Relaxed structures from a DFT study of the etch step (*Ge)(*GeH)(*Si)Si(OH) + HF(g) → (*GeH)(*Si)SiF(OH) + *GeH (HF breaking the Si-Ge back bond) on Si0.5Ge0.5(100), with OH on each dimer's Si and H on its Ge, on alternate sides of the row

They can include metastable forms, forms that only their symmetry keeps from distorting, and reference structures, such as a clean host or a free molecule. Many lattices were held, and may come from another functional. Learned potentials proposed many of the starting structures, and made any amorphous part.

A slab (1 F, 28 Ge, 25 H, 4 O and 28 Si atoms), relaxed in r2SCAN+rVV10 with the first 32 atoms held:
86
Lattice="11.0667 0 0 0 11.0667 0 0 0 25" pbc="T T F"
H 3.598 0.842 6.015
H 9.121 0.841 6.005
H 4.704 1.916 6.021
H 10.257 1.954 6.036
H 0.807 3.582 6.037
H 6.372 3.599 6.016
H 1.93 4.685 6.029
H 7.483 4.721 6.046
H 9.133 6.326 6.044
H 3.584 6.371 6
H 4.724 7.489 6.036
H 10.237 7.505 6.044
H 0.831 9.102 6.049
H 6.342 9.119 6.042
H 1.928 10.234 6.016
H 7.467 10.225 6.018
Ge 2.767 0 6.959
Ge 8.3 0 6.959
Si 0 2.767 6.959
Ge 5.533 2.767 6.959
Ge 2.767 5.533 6.959
Si 8.3 5.533 6.959
Si 0 8.3 6.959
Si 5.533 8.3 6.959
Si 1.383 1.383 8.343
Ge 6.917 1.383 8.343
Si 4.15 4.15 8.343
Ge 9.683 4.15 8.343
Si 1.383 6.917 8.343
Si 6.917 6.917 8.343
Ge 4.15 9.683 8.343
Ge 9.683 9.683 8.343
Si 2.721 2.809 9.674
Si 0.047 5.518 9.706
Ge 5.544 5.525 9.726
Ge 2.758 8.274 9.746
Si 8.254 8.303 9.691
Si 5.547 11.049 9.719
Ge 0.002 0.043 9.762
Ge 8.335 2.738 9.795
Ge 4.114 1.387 10.994
Ge 9.658 6.902 11
Si 1.359 4.128 11.13
Si 6.94 4.159 11.081
Si 1.403 9.703 11.061
Si 9.719 1.392 11.235
Ge 4.176 6.912 11.223
Ge 6.904 9.668 11.175
Ge 5.53 2.775 12.387
Si 8.273 5.546 12.388
Ge 11.048 8.338 12.373
Si 2.772 11.05 12.369
Si 0.037 2.759 12.577
Ge 2.733 5.483 12.604
Ge 8.341 11.059 12.648
Si 5.547 8.299 12.651
Si 1.45 1.283 13.819
Si 4.089 9.759 13.841
Ge 9.635 4.221 13.873
Si 6.976 6.835 13.881
Ge 1.319 7 13.907
Si 9.77 9.609 13.94
Ge 6.83 1.43 13.956
Ge 4.205 4.077 13.961
Si 4.997 0.425 15.129
Ge 3.257 2.163 15.147
Si 10.565 6.057 15.102
Ge 2.269 8.884 15.138
Si 0.495 10.602 15.091
Ge 7.75 3.342 15.185
Si 6.009 5.091 15.164
Ge 8.802 7.771 15.154
H 2.818 2.487 16.597
H 8.171 2.992 16.638
O 0.108 5.641 16.63
H 8.408 8.126 16.604
H 2.667 8.522 16.585
O 5.351 10.926 16.647
O 0.019 11.051 16.619
O 5.601 5.508 16.707
F 2.651 5.432 16.752
H 1.694 5.504 16.773
H 4.653 5.583 16.885
H 0.686 0.422 17.158
H 5.883 0.429 17.212
H 10.587 5.184 17.241

A slab (1 F, 28 Ge, 25 H, 4 O and 28 Si atoms), relaxed in r2SCAN+rVV10 with the first 32 atoms held:
86
Lattice="11.0667 0 0 0 11.0667 0 0 0 25" pbc="T T F"
H 3.598 0.842 6.015
H 9.121 0.841 6.005
H 4.704 1.916 6.021
H 10.257 1.954 6.036
H 0.807 3.582 6.037
H 6.372 3.599 6.016
H 1.93 4.685 6.029
H 7.483 4.721 6.046
H 9.133 6.326 6.044
H 3.584 6.371 6
H 4.724 7.489 6.036
H 10.237 7.505 6.044
H 0.831 9.102 6.049
H 6.342 9.119 6.042
H 1.928 10.234 6.016
H 7.467 10.225 6.018
Ge 2.767 0 6.959
Ge 8.3 0 6.959
Si 0 2.767 6.959
Ge 5.533 2.767 6.959
Ge 2.767 5.533 6.959
Si 8.3 5.533 6.959
Si 0 8.3 6.959
Si 5.533 8.3 6.959
Si 1.383 1.383 8.343
Ge 6.917 1.383 8.343
Si 4.15 4.15 8.343
Ge 9.683 4.15 8.343
Si 1.383 6.917 8.343
Si 6.917 6.917 8.343
Ge 4.15 9.683 8.343
Ge 9.683 9.683 8.343
Si 2.721 2.81 9.675
Si 0.052 5.517 9.702
Ge 5.54 5.525 9.728
Ge 2.755 8.277 9.746
Si 8.253 8.305 9.689
Si 5.544 11.054 9.72
Ge 0 0.043 9.766
Ge 8.335 2.738 9.794
Ge 4.111 1.392 10.999
Ge 9.666 6.905 10.99
Si 1.364 4.131 11.131
Si 6.937 4.155 11.079
Si 1.401 9.702 11.068
Si 9.718 1.396 11.236
Ge 4.169 6.915 11.222
Ge 6.904 9.675 11.17
Ge 5.538 2.768 12.399
Si 8.288 5.54 12.365
Ge 11.051 8.33 12.38
Si 2.771 11.051 12.374
Ge 8.335 -0.001 12.646
Si 0.04 2.766 12.576
Ge 2.725 5.495 12.614
Si 5.535 8.311 12.639
Si 1.452 1.293 13.822
Si 7.001 6.861 13.829
Si 4.084 9.76 13.85
Ge 9.64 4.229 13.865
Ge 1.29 6.981 13.941
Si 9.767 9.618 13.927
Ge 6.821 1.414 13.978
Ge 4.207 4.084 13.968
Si 6.076 5.095 15.075
Ge 8.802 7.784 15.138
Ge 2.25 8.89 15.13
Si 0.483 10.612 15.086
Si 4.99 0.414 15.169
Ge 3.263 2.162 15.159
Ge 7.776 3.319 15.174
Si 10.529 6.035 15.152
H 2.813 2.508 16.604
H 8.162 3.026 16.642
O 5.733 5.743 16.612
H 8.371 8.143 16.576
F 5.447 8.239 16.628
H 2.624 8.551 16.592
O 0.004 11.049 16.615
O 10.876 5.488 16.681
H 5.545 7.28 16.7
O 5.314 11.049 16.725
H 5.444 10.101 16.879
H 0.59 0.575 17.095
H 5.297 5.172 17.252
H 0.09 6.15 17.321

A slab (1 F, 28 Ge, 25 H, 4 O and 28 Si atoms), relaxed in r2SCAN+rVV10 with the first 32 atoms held:
86
Lattice="11.0667 0 0 0 11.0667 0 0 0 25" pbc="T T F"
H 3.598 0.842 6.015
H 9.121 0.841 6.005
H 4.704 1.916 6.021
H 10.257 1.954 6.036
H 0.807 3.582 6.037
H 6.372 3.599 6.016
H 1.93 4.685 6.029
H 7.483 4.721 6.046
H 9.133 6.326 6.044
H 3.584 6.371 6
H 4.724 7.489 6.036
H 10.237 7.505 6.044
H 0.831 9.102 6.049
H 6.342 9.119 6.042
H 1.928 10.234 6.016
H 7.467 10.225 6.018
Ge 2.767 0 6.959
Ge 8.3 0 6.959
Si 0 2.767 6.959
Ge 5.533 2.767 6.959
Ge 2.767 5.533 6.959
Si 8.3 5.533 6.959
Si 0 8.3 6.959
Si 5.533 8.3 6.959
Si 1.383 1.383 8.343
Ge 6.917 1.383 8.343
Si 4.15 4.15 8.343
Ge 9.683 4.15 8.343
Si 1.383 6.917 8.343
Si 6.917 6.917 8.343
Ge 4.15 9.683 8.343
Ge 9.683 9.683 8.343
Si 2.718 2.811 9.674
Si 0.047 5.518 9.705
Ge 5.544 5.525 9.727
Ge 2.757 8.276 9.747
Si 8.254 8.302 9.691
Si 5.548 11.048 9.716
Ge 0.002 0.043 9.765
Ge 8.338 2.736 9.795
Ge 4.11 1.381 10.985
Ge 9.661 6.904 11
Si 1.356 4.129 11.132
Si 6.946 4.161 11.078
Si 1.398 9.699 11.067
Si 9.722 1.394 11.239
Ge 4.171 6.913 11.222
Ge 6.906 9.672 11.174
Ge 5.539 2.761 12.369
Si 8.289 5.536 12.389
Ge 11.054 8.326 12.385
Si 2.769 11.05 12.37
Si 0.033 2.765 12.586
Ge 2.721 5.493 12.605
Si 5.542 8.306 12.644
Ge 8.345 11.057 12.65
Si 1.447 1.284 13.821
Si 4.083 9.759 13.843
Ge 4.196 4.059 13.927
Ge 9.653 4.24 13.897
Si 6.991 6.85 13.859
Ge 1.304 6.984 13.938
Si 9.768 9.601 13.942
Ge 6.831 1.429 13.953
Si 5.001 0.422 15.125
Ge 3.259 2.159 15.146
Si 6.017 5.078 15.077
Ge 2.264 8.883 15.141
Si 0.49 10.602 15.093
Ge 7.763 3.336 15.181
Si 10.58 6.04 15.197
Ge 8.814 7.757 15.162
H 2.829 2.511 16.592
H 8.13 3.003 16.648
O 5.407 5.539 16.595
H 8.363 8.139 16.593
H 2.67 8.542 16.592
O 5.37 10.92 16.641
O -0.001 11.054 16.613
O 10.99 5.638 16.741
F 2.855 5.568 16.786
H 3.815 5.583 16.771
H 0.873 5.586 16.921
H 0.61 0.531 17.12
H 5.936 6.157 17.112
H 5.914 0.421 17.195

A slab (1 F, 28 Ge, 25 H, 4 O and 28 Si atoms), relaxed in r2SCAN+rVV10 with the first 32 atoms held:
86
Lattice="11.0667 0 0 0 11.0667 0 0 0 25" pbc="T T F"
H 3.598 0.842 6.015
H 9.121 0.841 6.005
H 4.704 1.916 6.021
H 10.257 1.954 6.036
H 0.807 3.582 6.037
H 6.372 3.599 6.016
H 1.93 4.685 6.029
H 7.483 4.721 6.046
H 9.133 6.326 6.044
H 3.584 6.371 6
H 4.724 7.489 6.036
H 10.237 7.505 6.044
H 0.831 9.102 6.049
H 6.342 9.119 6.042
H 1.928 10.234 6.016
H 7.467 10.225 6.018
Ge 2.767 0 6.959
Ge 8.3 0 6.959
Si 0 2.767 6.959
Ge 5.533 2.767 6.959
Ge 2.767 5.533 6.959
Si 8.3 5.533 6.959
Si 0 8.3 6.959
Si 5.533 8.3 6.959
Si 1.383 1.383 8.343
Ge 6.917 1.383 8.343
Si 4.15 4.15 8.343
Ge 9.683 4.15 8.343
Si 1.383 6.917 8.343
Si 6.917 6.917 8.343
Ge 4.15 9.683 8.343
Ge 9.683 9.683 8.343
Si 2.721 2.81 9.675
Si 0.052 5.516 9.702
Ge 5.541 5.524 9.728
Ge 2.755 8.277 9.746
Si 8.254 8.304 9.689
Si 5.544 11.054 9.72
Ge 0.001 0.043 9.766
Ge 8.336 2.737 9.794
Ge 4.112 1.392 10.999
Ge 9.667 6.905 10.991
Si 1.363 4.13 11.131
Si 6.939 4.155 11.079
Si 1.401 9.701 11.068
Si 9.719 1.396 11.237
Ge 4.168 6.914 11.221
Ge 6.905 9.675 11.17
Ge 5.54 2.766 12.398
Si 8.288 5.54 12.367
Ge 11.052 8.328 12.382
Si 2.771 11.051 12.373
Si 0.04 2.766 12.578
Ge 2.725 5.494 12.613
Si 5.535 8.31 12.636
Ge 8.336 11.065 12.647
Si 1.452 1.292 13.823
Si 7 6.861 13.829
Si 4.085 9.761 13.847
Ge 9.642 4.231 13.868
Ge 1.292 6.981 13.943
Si 9.768 9.616 13.929
Ge 6.823 1.414 13.979
Ge 4.208 4.083 13.965
Si 6.077 5.093 15.074
Ge 8.802 7.783 15.138
Ge 2.255 8.89 15.131
Si 0.485 10.609 15.088
Si 4.989 0.415 15.166
Ge 3.263 2.163 15.158
Ge 7.779 3.319 15.177
Si 10.53 6.036 15.155
H 2.816 2.509 16.603
H 8.163 3.027 16.645
O 5.734 5.738 16.609
H 8.368 8.142 16.575
H 2.635 8.55 16.592
O 0.006 11.046 16.616
O 10.871 5.493 16.686
H 5.548 7.275 16.749
F 5.443 8.234 16.72
O 5.307 11.051 16.724
H 5.439 10.105 16.882
H 0.595 0.565 17.101
H 5.417 5.139 17.293
H 0.109 6.151 17.318

A slab (1 F, 28 Ge, 25 H, 4 O and 28 Si atoms), relaxed in r2SCAN+rVV10 with the first 32 atoms held:
86
Lattice="11.0667 0 0 0 11.0667 0 0 0 25" pbc="T T F"
H 3.598 0.842 6.015
H 9.121 0.841 6.005
H 4.704 1.916 6.021
H 10.257 1.954 6.036
H 0.807 3.582 6.037
H 6.372 3.599 6.016
H 1.93 4.685 6.029
H 7.483 4.721 6.046
H 9.133 6.326 6.044
H 3.584 6.371 6
H 4.724 7.489 6.036
H 10.237 7.505 6.044
H 0.831 9.102 6.049
H 6.342 9.119 6.042
H 1.928 10.234 6.016
H 7.467 10.225 6.018
Ge 2.767 0 6.959
Ge 8.3 0 6.959
Si 0 2.767 6.959
Ge 5.533 2.767 6.959
Ge 2.767 5.533 6.959
Si 8.3 5.533 6.959
Si 0 8.3 6.959
Si 5.533 8.3 6.959
Si 1.383 1.383 8.343
Ge 6.917 1.383 8.343
Si 4.15 4.15 8.343
Ge 9.683 4.15 8.343
Si 1.383 6.917 8.343
Si 6.917 6.917 8.343
Ge 4.15 9.683 8.343
Ge 9.683 9.683 8.343
Si 2.72 2.81 9.674
Si 0.047 5.518 9.705
Ge 5.541 5.528 9.727
Ge 2.757 8.277 9.746
Si 8.255 8.301 9.691
Si 5.546 11.049 9.72
Ge 0.002 0.043 9.765
Ge 8.336 2.738 9.792
Ge 4.111 1.388 10.993
Ge 9.66 6.9 11.002
Si 1.358 4.127 11.13
Si 6.946 4.165 11.074
Si 1.4 9.7 11.068
Si 9.719 1.394 11.234
Ge 4.171 6.919 11.223
Ge 6.904 9.667 11.175
Ge 5.544 2.77 12.373
Si 8.278 5.543 12.389
Ge 11.053 8.327 12.382
Si 2.769 11.053 12.374
Si 0.027 2.769 12.579
Ge 2.72 5.497 12.601
Ge 8.345 11.054 12.642
Si 5.547 8.299 12.653
Si 1.426 1.28 13.82
Si 4.085 9.759 13.847
Ge 6.844 1.436 13.95
Ge 4.227 4.101 13.929
Ge 9.644 4.238 13.884
Si 6.983 6.838 13.878
Ge 1.296 6.981 13.938
Si 9.765 9.599 13.937
Si 5.023 0.418 15.124
Ge 3.277 2.16 15.081
Ge 2.263 8.88 15.138
Si 0.481 10.591 15.098
Ge 7.773 3.332 15.186
Si 6.042 5.08 15.158
Si 10.552 6.047 15.186
Ge 8.8 7.769 15.162
H 2.841 2.52 16.56
H 8.168 2.971 16.637
H 8.373 8.156 16.593
H 2.667 8.532 16.59
O 11.052 11.024 16.621
O 5.648 5.475 16.713
O 10.937 5.637 16.736
O 5.36 10.953 16.655
H 2.788 4.087 16.752
H 0.807 5.497 16.927
H 4.71 5.596 16.908
F 2.712 5.005 16.983
H 0.637 0.368 17.197
H 5.987 0.4 17.173
